Relaxed crystal structures

SiO2 (P41212), relaxed in r2SCAN+rVV10:
{"group": "P4_12_12", "cell": {"a": 4.897, "c": 6.746}, "sites": [["Si", "4a", 0.3119, 0.3119, 0], ["O", "8b", 0.2342, 0.1276, 0.1904]]}

SiNBr (Pca21), relaxed in r2SCAN+rVV10:
{"group": "Pca2_1", "cell": {"a": 5.51, "b": 8.368, "c": 4.881}, "sites": [["Si", "4a", 0.403, 0.0786, 0.282], ["N", "4a", 0.3725, 0.0353, 0.6265], ["Br", "4a", 0.4969, 0.3312, 0.2187]]}

SiNI (Pca21), relaxed in r2SCAN+rVV10:
{"group": "Pca2_1", "cell": {"a": 5.647, "b": 9.053, "c": 4.942}, "sites": [["Si", "4a", 0.3993, 0.0697, 0.284], ["N", "4a", 0.3705, 0.0279, 0.6267], ["I", "4a", 0.4979, 0.329, 0.2225]]}

Si2N2IBr (Pc), relaxed in r2SCAN+rVV10:
{"group": "Pc", "cell": {"a": 4.904, "b": 8.831, "c": 5.571, "beta": 90.03}, "sites": [["Si", "2a", 0.283, 0.0739, 0.401], ["Si", "2a", 0.783, 0.0726, 0.0983], ["N", "2a", 0.6266, 0.0305, 0.3705], ["N", "2a", 0.1268, 0.0318, 0.1275], ["I", "2a", 0.2217, 0.3389, 0.5064], ["Br", "2a", 0.7205, 0.3129, 0.0108]]}

Si2N2IBr (C2), relaxed in r2SCAN+rVV10:
{"group": "C2", "cell": {"a": 18.689, "b": 4.903, "c": 5.57, "beta": 108.45}, "sites": [["Si", "4c", 0.2871, 0.283, 0.4413], ["Si", "4c", 0.2859, 0.7828, 0.1369], ["N", "4c", 0.2652, 0.6264, 0.3875], ["N", "4c", 0.2659, 0.1268, 0.1456], ["I", "4c", 0.4196, 0.222, 0.681], ["Br", "4c", 0.4054, 0.7201, 0.1737]]}

SiOSe (P21/c), relaxed in r2SCAN+rVV10:
{"group": "P2_1/c", "cell": {"a": 6.536, "b": 8.578, "c": 4.978, "beta": 115.78}, "sites": [["Si", "4e", 0.0923, 0.1483, 0.1266], ["O", "4e", 0.1542, 0.2072, 0.4631], ["Se", "4e", 0.2776, 0.9247, 0.1325]]}

Si2N2ICl (Pc), relaxed in r2SCAN+rVV10:
{"group": "Pc", "cell": {"a": 4.88, "b": 8.762, "c": 5.532, "beta": 90.09}, "sites": [["Si", "2a", 0.283, 0.0748, 0.402], ["Si", "2a", 0.7824, 0.0747, 0.0973], ["N", "2a", 0.627, 0.0306, 0.37], ["N", "2a", 0.1274, 0.035, 0.1257], ["I", "2a", 0.222, 0.3408, 0.515], ["Cl", "2a", 0.7205, 0.299, 0.021]]}
